CdIn2SnAs2P2 (Fmm2)

This crystal was derived from CdIn2SnAs4 (I-42m; itself a constructed crystal) by replacing 50% of the As by P in an ordered pattern.

The geometry is from r2SCAN (VASP, 450 eV cutoff) under symmetry constraints. Single-point runs followed with the hybrid HSE06 (VASP). Values from PBEsol (VASP) follow a separate relaxation.

Computing times, on virtual CPUs of a shared Intel Xeon server
Method | k-points | One run
r2SCAN (VASP) | 6×6×6 | not given
r2SCAN (GPAW) | 6×6×6 | 5 min on 8 CPUs
PBEsol (VASP) | 6×6×6 | not given
r2SCAN+D3(BJ) (GPAW) | 6×6×6 | 13 min on 2 CPUs
TASK (GPAW) | 6×6×6 | 10 min on 2 CPUs
M05-2X (VASP) | 3×3×3 | not given
HSE06 (VASP) | 3×3×3 | not given
One run is the wall time to compute the 8-atom cell from scratch, at fixed geometry with those k-points, plus any analysis of its bands, orbitals and charges, which differs between methods.

The formation energy's elemental references include orthorhombic P.

The crystal is orthorhombic (Fmm2). Its primitive cell in fractional coordinates:
a, b, c = 7.325, 7.325, 7.323 Å; α, β, γ = 131.48°, 131.48°, 71.08°
P 0.1322 0.6194 0
P 0.6194 0.1322 0
As 0.3743 0.3743 0.4994
As 0.8749 0.8749 0.5006
Cd 0.9917 0.9917 0
In 0.2544 0.7544 0.5
In 0.7544 0.2544 0.5
Sn 0.4987 0.4987 0

Band gap (eV): r2SCAN gives 0.45, HSE06 gives 0.79, PBEsol gives 0.02
Formation energy (eV/atom): r2SCAN gives −0.279, PBEsol gives −0.137
Volume per atom (Å³): r2SCAN gives 26.99, PBEsol gives 26.65
Bulk modulus (GPa): r2SCAN gives 61, PBEsol gives 60
Harmonic-mean electron mass (m_e): r2SCAN gives 0.035
Harmonic-mean hole mass (m_e): r2SCAN gives 0.12

In r2SCAN the gap is direct; the valence edge is mainly P p and As p; the conduction edge is mainly In s, P s and As s. M05-2X typically makes a semiconductor's gap 2.1 eV too wide. The hybrid M05-2X in the program VASP disagrees on the band gap, giving 2.84 eV.

At 0 K, PBEsol finds no imaginary vibration at the zone centre. Its r2SCAN energy of mixing from CdIn2SnAs4 and CdIn2SnP4 in the I-42m structure is +5 meV/atom.